Relaxed surfaces of Bi2Ag37 (C2/m)

Miller indices refer to the conventional cell with roughly a = 9.2 Å, b = 4.1 Å, c = 37.7 Å, beta = 94.2°. A slab's termination, or an adsorbate's site, needn't be the most stable one. Unless it was free, the lattice is the bulk crystal's, which may come from another functional.

A (001) slab (74 Ag and 4 Bi atoms), relaxed in r2SCAN with the first 71 atoms held:
78
Lattice="5.02 0 0 -1.6839 7.474 0 0 0 52.2002" pbc="T T F"
Bi -0.797 4.896 6.361
Ag -0.042 2.24 7.44
Ag 1.71 5.993 7.372
Ag 2.472 3.323 8.243
Ag -0.818 7.164 8.238
Ag 3.351 0.745 9.209
Ag -0.001 4.482 9.209
Ag 0.834 1.868 10.128
Ag 2.502 5.605 10.128
Ag 3.343 2.989 11.049
Ag -0.009 6.726 11.049
Ag 4.181 0.375 11.972
Ag 0.829 4.112 11.972
Ag 1.67 1.495 12.887
Ag 3.338 5.232 12.887
Ag 4.178 2.616 13.81
Ag 0.826 6.353 13.81
Ag 5.019 0.001 14.728
Ag 1.667 3.738 14.728
Ag 2.506 1.122 15.65
Ag -0.846 4.859 15.65
Ag -0.006 2.243 16.568
Ag 1.662 5.98 16.568
Ag 2.502 3.365 17.491
Ag -0.849 7.102 17.491
Ag 3.343 0.748 18.406
Ag -0.009 4.485 18.406
Ag 0.829 1.871 19.329
Ag 2.497 5.608 19.329
Ag 3.338 2.992 20.25
Ag -0.014 6.729 20.25
Ag 4.173 0.378 21.169
Ag 0.821 4.115 21.169
Ag 1.644 1.507 22.096
Ag 3.312 5.244 22.096
Ag 4.147 2.631 22.976
Ag 0.795 6.368 22.976
Bi 1.677 3.733 24.398
Bi -1.675 7.47 24.398
Ag 4.146 2.631 25.81
Ag 0.794 6.368 25.81
Ag 1.642 1.508 26.696
Ag 3.31 5.245 26.696
Ag 4.172 0.378 27.62
Ag 0.82 4.115 27.62
Ag 3.336 2.992 28.534
Ag -0.016 6.729 28.534
Ag 0.829 1.871 29.464
Ag 2.497 5.608 29.464
Ag 3.341 0.749 30.379
Ag -0.011 4.486 30.379
Ag 2.5 3.366 31.298
Ag -0.852 7.103 31.298
Ag -0.007 2.244 32.223
Ag 1.661 5.981 32.223
Ag 2.507 1.122 33.135
Ag -0.845 4.859 33.135
Ag 0 0 34.059
Ag 1.668 3.737 34.059
Ag 4.181 2.615 34.984
Ag 0.829 6.352 34.984
Ag 1.675 1.493 35.895
Ag 3.343 5.23 35.895
Ag 4.188 0.371 36.821
Ag 0.836 4.108 36.821
Ag 3.347 2.988 37.739
Ag -0.005 6.725 37.739
Ag 0.839 1.866 38.654
Ag 2.507 5.603 38.654
Ag 3.352 0.745 39.584
Ag 0 4.482 39.584
Ag 2.49 3.354 40.522
Ag -0.854 7.126 40.466
Ag 0.008 2.31 41.475
Ag 1.625 5.944 41.457
Ag 2.536 1.125 42.333
Ag -0.886 4.875 42.252
Bi 0.033 0.036 43.34

A (001) slab with S added as an adsorbate (74 Ag, 4 Bi and 1 S atoms), relaxed in r2SCAN with the first 71 atoms held:
79
Lattice="5.02 0 0 -1.6839 7.474 0 0 0 52.2002" pbc="T T F"
Bi -0.797 4.896 6.361
Ag -0.042 2.24 7.44
Ag 1.71 5.993 7.372
Ag 2.472 3.323 8.243
Ag -0.818 7.164 8.238
Ag 3.351 0.745 9.209
Ag -0.001 4.482 9.209
Ag 0.834 1.868 10.128
Ag 2.502 5.605 10.128
Ag 3.343 2.989 11.049
Ag -0.009 6.726 11.049
Ag 4.181 0.375 11.972
Ag 0.829 4.112 11.972
Ag 1.67 1.495 12.887
Ag 3.338 5.232 12.887
Ag 4.178 2.616 13.81
Ag 0.826 6.353 13.81
Ag 5.019 0.001 14.728
Ag 1.667 3.738 14.728
Ag 2.506 1.122 15.65
Ag -0.846 4.859 15.65
Ag -0.006 2.243 16.568
Ag 1.662 5.98 16.568
Ag 2.502 3.365 17.491
Ag -0.849 7.102 17.491
Ag 3.343 0.748 18.406
Ag -0.009 4.485 18.406
Ag 0.829 1.871 19.329
Ag 2.497 5.608 19.329
Ag 3.338 2.992 20.25
Ag -0.014 6.729 20.25
Ag 4.173 0.378 21.169
Ag 0.821 4.115 21.169
Ag 1.644 1.507 22.096
Ag 3.312 5.244 22.096
Ag 4.147 2.631 22.976
Ag 0.795 6.368 22.976
Bi 1.677 3.733 24.398
Bi -1.675 7.47 24.398
Ag 4.146 2.631 25.81
Ag 0.794 6.368 25.81
Ag 1.642 1.508 26.696
Ag 3.31 5.245 26.696
Ag 4.172 0.378 27.62
Ag 0.82 4.115 27.62
Ag 3.336 2.992 28.534
Ag -0.016 6.729 28.534
Ag 0.829 1.871 29.464
Ag 2.497 5.608 29.464
Ag 3.341 0.749 30.379
Ag -0.011 4.486 30.379
Ag 2.5 3.366 31.298
Ag -0.852 7.103 31.298
Ag -0.007 2.244 32.223
Ag 1.661 5.981 32.223
Ag 2.507 1.122 33.135
Ag -0.845 4.859 33.135
Ag 0 0 34.059
Ag 1.668 3.737 34.059
Ag 4.181 2.615 34.984
Ag 0.829 6.352 34.984
Ag 1.675 1.493 35.895
Ag 3.343 5.23 35.895
Ag 4.188 0.371 36.821
Ag 0.836 4.108 36.821
Ag 3.347 2.988 37.739
Ag -0.005 6.725 37.739
Ag 0.839 1.866 38.654
Ag 2.507 5.603 38.654
Ag 3.352 0.745 39.584
Ag 0 4.482 39.584
Ag 2.541 3.372 40.447
Ag -0.841 7.066 40.504
Ag 0.014 2.209 41.415
Ag 1.637 6.003 41.502
Ag 2.593 1.175 42.442
Ag -0.85 4.789 42.453
S 1.568 3.704 42.862
Bi -1.584 7.466 43.364

A (001) slab with S added as an adsorbate (74 Ag, 4 Bi and 1 S atoms), relaxed in r2SCAN with the first 71 atoms held:
79
Lattice="5.02 0 0 -1.6839 7.474 0 0 0 52.2002" pbc="T T F"
Bi 0.052 0.033 6.352
Ag 2.558 1.132 7.364
Ag -0.874 4.852 7.427
Ag 0.033 2.302 8.23
Ag 1.639 5.933 8.231
Ag 2.516 3.359 9.202
Ag -0.836 7.096 9.202
Ag 3.352 0.745 10.117
Ag 0 4.482 10.117
Ag 0.839 1.866 11.046
Ag 2.507 5.603 11.046
Ag 3.347 2.988 11.961
Ag -0.005 6.725 11.961
Ag 4.188 0.371 12.88
Ag 0.836 4.108 12.88
Ag 1.675 1.493 13.805
Ag 3.343 5.23 13.805
Ag 4.181 2.615 14.717
Ag 0.829 6.352 14.717
Ag 0 0 15.641
Ag 1.668 3.737 15.641
Ag 2.507 1.122 16.566
Ag -0.845 4.859 16.566
Ag -0.007 2.244 17.477
Ag 1.661 5.981 17.477
Ag 2.5 3.366 18.403
Ag -0.852 7.103 18.403
Ag 3.341 0.749 19.321
Ag -0.011 4.486 19.321
Ag 0.829 1.871 20.236
Ag 2.497 5.608 20.236
Ag 3.336 2.992 21.166
Ag -0.016 6.729 21.166
Ag 4.172 0.378 22.08
Ag 0.82 4.115 22.08
Ag 1.642 1.508 23.004
Ag 3.31 5.245 23.004
Ag 4.146 2.631 23.89
Ag 0.794 6.368 23.89
Bi 1.677 3.733 25.302
Bi -1.675 7.47 25.302
Ag 4.147 2.631 26.724
Ag 0.795 6.368 26.724
Ag 1.644 1.507 27.604
Ag 3.312 5.244 27.604
Ag 4.173 0.378 28.531
Ag 0.821 4.115 28.531
Ag 3.338 2.992 29.45
Ag -0.014 6.729 29.45
Ag 0.829 1.871 30.371
Ag 2.497 5.608 30.371
Ag 3.343 0.748 31.294
Ag -0.009 4.485 31.294
Ag 2.502 3.365 32.209
Ag -0.849 7.102 32.209
Ag -0.006 2.243 33.133
Ag 1.662 5.98 33.133
Ag 2.506 1.122 34.05
Ag -0.846 4.859 34.05
Ag 5.019 0.001 34.972
Ag 1.667 3.738 34.972
Ag 4.178 2.616 35.89
Ag 0.826 6.353 35.89
Ag 1.67 1.495 36.813
Ag 3.338 5.232 36.813
Ag 4.181 0.375 37.728
Ag 0.829 4.112 37.728
Ag 3.343 2.989 38.651
Ag -0.009 6.726 38.651
Ag 0.834 1.868 39.572
Ag 2.502 5.605 39.572
Ag 3.38 0.759 40.44
Ag -0.005 4.454 40.498
Ag -0.835 7.076 41.412
Ag 2.468 3.393 41.489
Ag -0.014 2.178 42.443
Ag 1.742 6.04 42.437
S 2.41 1.096 42.854
Bi -0.752 4.855 43.352
